Relaxed structures from a DFT study of the step SiH3CH3(g) → SiH2CH3* + H* (at two bonded surface atoms (bare Si and bare Si)) on otherwise H-covered Si(110)

They can include metastable forms, forms that only their symmetry keeps from distorting, and reference structures, such as a clean host or a free molecule. Many lattices were held, and may come from another functional. Learned potentials proposed many of the starting structures, and made any amorphous part.

A slab (1 C, 28 H and 61 Si atoms), relaxed in r2SCAN+rVV10 with the first 24 atoms held:
90
Lattice="11.5311 0 0 0 10.8716 0 0 0 23" pbc="T T F"
H 0 0.499 4.75
H 3.844 0.499 4.75
H 7.687 0.499 4.75
H 1.922 3.578 4.75
H 5.766 3.578 4.75
H 9.609 3.578 4.75
H 0 5.934 4.75
H 3.844 5.934 4.75
H 7.687 5.934 4.75
H 1.922 9.014 4.75
H 5.766 9.014 4.75
H 9.609 9.014 4.75
Si 0 1.359 5.967
Si 3.844 1.359 5.967
Si 7.687 1.359 5.967
Si 1.922 2.718 5.967
Si 5.766 2.718 5.967
Si 9.609 2.718 5.967
Si 0 6.795 5.967
Si 3.844 6.795 5.967
Si 7.687 6.795 5.967
Si 1.922 8.154 5.967
Si 5.766 8.154 5.967
Si 9.609 8.154 5.967
Si 3.843 0.002 7.888
Si 7.687 -0.001 7.878
Si 1.924 4.076 7.879
Si 5.764 4.075 7.878
Si 9.61 4.078 7.878
Si 0.001 5.434 7.878
Si 3.844 5.435 7.879
Si 7.686 5.433 7.877
Si 1.923 9.515 7.877
Si 5.764 9.515 7.877
Si 9.609 9.516 7.876
Si 0.002 10.87 7.876
Si 0.004 1.357 9.792
Si 3.844 1.351 9.821
Si 7.687 1.358 9.796
Si 1.925 2.717 9.798
Si 5.763 2.713 9.794
Si 9.612 2.711 9.79
Si 3.844 6.799 9.795
Si 7.687 6.798 9.79
Si 11.529 6.801 9.791
Si 1.923 8.156 9.794
Si 5.765 8.158 9.794
Si 9.608 8.158 9.792
Si 0 0 11.712
Si 7.687 0 11.717
Si 1.919 4.092 11.703
Si 5.764 4.08 11.703
Si 9.613 4.07 11.703
Si 3.846 5.444 11.715
Si 7.694 5.424 11.696
Si 11.526 5.439 11.704
Si 1.92 9.509 11.718
Si 5.768 9.509 11.719
Si 9.609 9.513 11.714
Si 3.842 10.864 11.756
Si 0.003 1.375 13.613
Si 7.679 1.377 13.62
Si 1.924 2.723 13.602
Si 5.754 2.716 13.608
Si 9.609 2.71 13.617
Si 0.001 6.796 13.618
Si 3.853 6.809 13.631
Si 7.705 6.777 13.605
Si 1.92 8.137 13.622
Si 5.795 8.123 13.613
Si 9.612 8.137 13.618
Si 3.835 1.364 13.675
H 7.672 0.507 14.838
H 11.527 0.5 14.824
H 1.915 3.585 14.825
H 5.77 3.602 14.813
H 9.611 3.587 14.828
H 3.85 5.93 14.84
H 7.704 5.906 14.821
H 11.528 5.919 14.829
H 1.895 9.015 14.832
H 5.858 8.987 14.826
H 9.599 9.003 14.837
Si 3.674 0.466 15.851
H 4.214 9.963 15.985
H 2.227 0.413 16.196
H 5.631 1.648 16.83
H 4.176 2.647 16.935
C 4.557 1.627 17.028
H 4.408 1.299 18.061

A slab (1 C, 28 H and 61 Si atoms), relaxed in rev-vdW-DF2 with the first 24 atoms held:
90
Lattice="11.5311 0 0 0 10.8716 0 0 0 23" pbc="T T F"
H 0 0.499 4.75
H 3.844 0.499 4.75
H 7.687 0.499 4.75
H 1.922 3.578 4.75
H 5.766 3.578 4.75
H 9.609 3.578 4.75
H 0 5.934 4.75
H 3.844 5.934 4.75
H 7.687 5.934 4.75
H 1.922 9.014 4.75
H 5.766 9.014 4.75
H 9.609 9.014 4.75
Si 0 1.359 5.967
Si 3.844 1.359 5.967
Si 7.687 1.359 5.967
Si 1.922 2.718 5.967
Si 5.766 2.718 5.967
Si 9.609 2.718 5.967
Si 0 6.795 5.967
Si 3.844 6.795 5.967
Si 7.687 6.795 5.967
Si 1.922 8.154 5.967
Si 5.766 8.154 5.967
Si 9.609 8.154 5.967
Si 0.002 0.001 7.889
Si 3.843 0.005 7.9
Si 7.686 0.002 7.89
Si 1.924 4.073 7.891
Si 5.763 4.073 7.89
Si 9.61 4.075 7.89
Si 0.001 5.437 7.891
Si 3.843 5.439 7.891
Si 7.686 5.436 7.889
Si 1.923 9.512 7.889
Si 5.764 9.513 7.889
Si 9.609 9.514 7.888
Si 3.844 1.348 9.844
Si 0.004 1.354 9.816
Si 7.686 1.356 9.819
Si 1.925 2.718 9.82
Si 5.762 2.715 9.815
Si 9.612 2.712 9.812
Si 3.844 6.798 9.817
Si 7.687 6.798 9.812
Si 11.528 6.8 9.813
Si 1.922 8.159 9.818
Si 5.765 8.16 9.816
Si 9.607 8.161 9.815
Si -0.001 0.004 11.748
Si 1.918 4.091 11.735
Si 5.764 4.078 11.734
Si 9.612 4.066 11.736
Si 3.845 5.448 11.747
Si 7.694 5.428 11.728
Si 11.524 5.443 11.737
Si 9.608 9.51 11.749
Si 7.685 0.004 11.751
Si 1.918 9.506 11.753
Si 5.767 9.505 11.754
Si 3.841 10.867 11.79
Si 0.002 1.372 13.666
Si 3.833 1.362 13.722
Si 7.677 1.373 13.67
Si 1.923 2.731 13.651
Si 5.753 2.723 13.655
Si 9.607 2.716 13.668
Si -0.001 6.789 13.67
Si 3.853 6.802 13.681
Si 7.705 6.771 13.655
Si 1.919 8.139 13.673
Si 5.796 8.125 13.663
Si 9.612 8.142 13.67
H 7.669 0.486 14.892
H 11.526 0.481 14.881
H 1.917 3.61 14.878
H 5.77 3.627 14.862
H 9.609 3.611 14.881
H 3.85 5.905 14.893
H 7.704 5.881 14.873
H 11.526 5.894 14.882
H 1.892 9.031 14.886
H 5.861 9.005 14.88
H 9.599 9.026 14.891
Si 3.672 0.455 15.905
H 4.219 9.942 16.038
H 2.215 0.404 16.256
H 5.65 1.639 16.881
H 4.187 2.654 16.981
C 4.566 1.624 17.084
H 4.416 1.303 18.128

A slab (1 C, 28 H and 61 Si atoms), relaxed in PBEsol with the first 24 atoms held:
90
Lattice="11.5311 0 0 0 10.8716 0 0 0 23" pbc="T T F"
H 0 0.499 4.75
H 3.844 0.499 4.75
H 7.687 0.499 4.75
H 1.922 3.578 4.75
H 5.766 3.578 4.75
H 9.609 3.578 4.75
H 0 5.934 4.75
H 3.844 5.934 4.75
H 7.687 5.934 4.75
H 1.922 9.014 4.75
H 5.766 9.014 4.75
H 9.609 9.014 4.75
Si 0 1.359 5.967
Si 3.844 1.359 5.967
Si 7.687 1.359 5.967
Si 1.922 2.718 5.967
Si 5.766 2.718 5.967
Si 9.609 2.718 5.967
Si 0 6.795 5.967
Si 3.844 6.795 5.967
Si 7.687 6.795 5.967
Si 1.922 8.154 5.967
Si 5.766 8.154 5.967
Si 9.609 8.154 5.967
Si 3.844 0.003 7.888
Si 7.687 0 7.878
Si 1.924 4.076 7.879
Si 5.764 4.075 7.878
Si 9.61 4.078 7.878
Si 0.001 5.435 7.878
Si 3.844 5.436 7.879
Si 7.686 5.434 7.877
Si 1.924 9.515 7.877
Si 5.765 9.515 7.877
Si 9.609 9.517 7.876
Si 0.002 10.87 7.876
Si 0.004 1.357 9.792
Si 3.844 1.351 9.822
Si 7.688 1.359 9.796
Si 1.926 2.717 9.797
Si 5.763 2.714 9.795
Si 9.613 2.712 9.79
Si 3.845 6.8 9.794
Si 7.688 6.799 9.791
Si 11.529 6.802 9.79
Si 1.923 8.157 9.794
Si 5.765 8.158 9.794
Si 9.608 8.158 9.792
Si 0.001 0.001 11.713
Si 7.688 0.001 11.717
Si 1.919 4.093 11.702
Si 5.765 4.081 11.704
Si 9.614 4.072 11.704
Si 3.846 5.444 11.713
Si 7.695 5.426 11.697
Si 11.527 5.443 11.705
Si 1.92 9.51 11.717
Si 5.769 9.509 11.72
Si 9.61 9.513 11.714
Si 3.842 10.865 11.756
Si 0.007 1.376 13.615
Si 7.682 1.377 13.619
Si 1.927 2.725 13.601
Si 5.754 2.715 13.609
Si 9.611 2.711 13.617
Si 0.003 6.8 13.62
Si 3.853 6.808 13.628
Si 7.705 6.779 13.607
Si 1.923 8.141 13.623
Si 5.793 8.124 13.615
Si 9.613 8.139 13.619
Si 3.836 1.363 13.675
H 0.005 0.495 14.839
H 7.676 0.499 14.848
H 1.916 3.596 14.835
H 5.771 3.605 14.827
H 9.613 3.596 14.839
H 3.849 5.92 14.848
H 7.705 5.899 14.833
H 11.529 5.913 14.841
H 1.908 9.03 14.844
H 5.841 8.996 14.842
H 9.6 9.015 14.847
Si 3.672 0.456 15.847
H 4.228 9.941 15.964
H 2.206 0.386 16.18
H 5.63 1.64 16.84
C 4.546 1.613 17.042
H 4.157 2.641 16.953
H 4.395 1.273 18.081
